Relaxed structures from a DFT study of one Al atom on free-standing graphene with a single C vacancy whose 3 rim atoms are replaced by N

They can include metastable forms and reference structures, such as a clean host or a free molecule. Learned potentials proposed many of the starting structures, and made any amorphous part.

A slab (AlC68N3, net moment 1 μB), relaxed in r2SCAN+rVV10:
72
Lattice="14.7285 0 0 -7.3642 12.7552 0 0 0 14" pbc="T T F"
C -1.229 7.794 6.247
C 1.228 7.794 6.249
C -0.001 8.504 6.241
C 0 9.922 6.248
C 7.363 0.003 6.296
C 9.811 0.003 6.342
C 7.363 1.419 6.323
C 6.13 2.127 6.349
C 8.594 2.127 6.339
C 8.591 3.543 6.342
C 9.819 4.248 6.337
C 7.362 4.252 6.341
C 12.267 4.256 6.343
C -2.458 5.671 6.289
C -0.001 5.675 6.293
C 2.456 5.671 6.299
C 4.91 5.668 6.328
C 7.363 5.67 6.346
C 9.816 5.668 6.318
C -1.231 6.38 6.268
C 1.229 6.379 6.272
C 3.683 6.377 6.301
C 6.139 6.381 6.346
C 8.587 6.382 6.342
C 11.042 6.376 6.292
C -3.683 7.793 6.291
C 3.68 7.792 6.295
C -2.456 8.501 6.268
C 2.454 8.5 6.269
C 9.819 8.497 6.348
C -2.449 9.917 6.292
C 2.449 9.918 6.289
C -1.226 10.631 6.271
C 1.223 10.631 6.267
C -1.227 12.048 6.297
C 1.224 12.048 6.29
C 4.915 0.002 6.355
C 4.901 1.418 6.389
C 9.826 1.417 6.372
C 11.065 2.115 6.436
C 3.677 3.536 6.391
C 6.135 3.543 6.351
C 11.049 3.536 6.372
C -1.232 3.562 6.407
C 1.23 3.565 6.416
C 4.907 4.248 6.351
C -0.001 4.269 6.373
C 2.459 4.257 6.358
C 6.14 7.802 6.383
C 8.586 7.801 6.38
C 4.907 8.497 6.351
C 7.362 8.526 6.448
C -4.895 9.908 6.408
C 4.892 9.907 6.409
C -3.67 10.622 6.371
C 3.667 10.621 6.367
C -3.664 12.039 6.413
C 3.663 12.041 6.404
C 3.661 2.116 6.457
C 2.424 1.403 6.581
C 12.302 1.401 6.566
C -1.208 2.166 6.578
C 1.206 2.165 6.585
C 7.361 9.954 6.574
C -6.094 10.629 6.581
C 6.092 10.628 6.58
C -4.888 12.717 6.585
C 4.884 12.717 6.576
N -0.001 1.553 6.773
N -6.019 11.978 6.769
N 6.018 11.978 6.77
Al 14.724 0.001 7.759
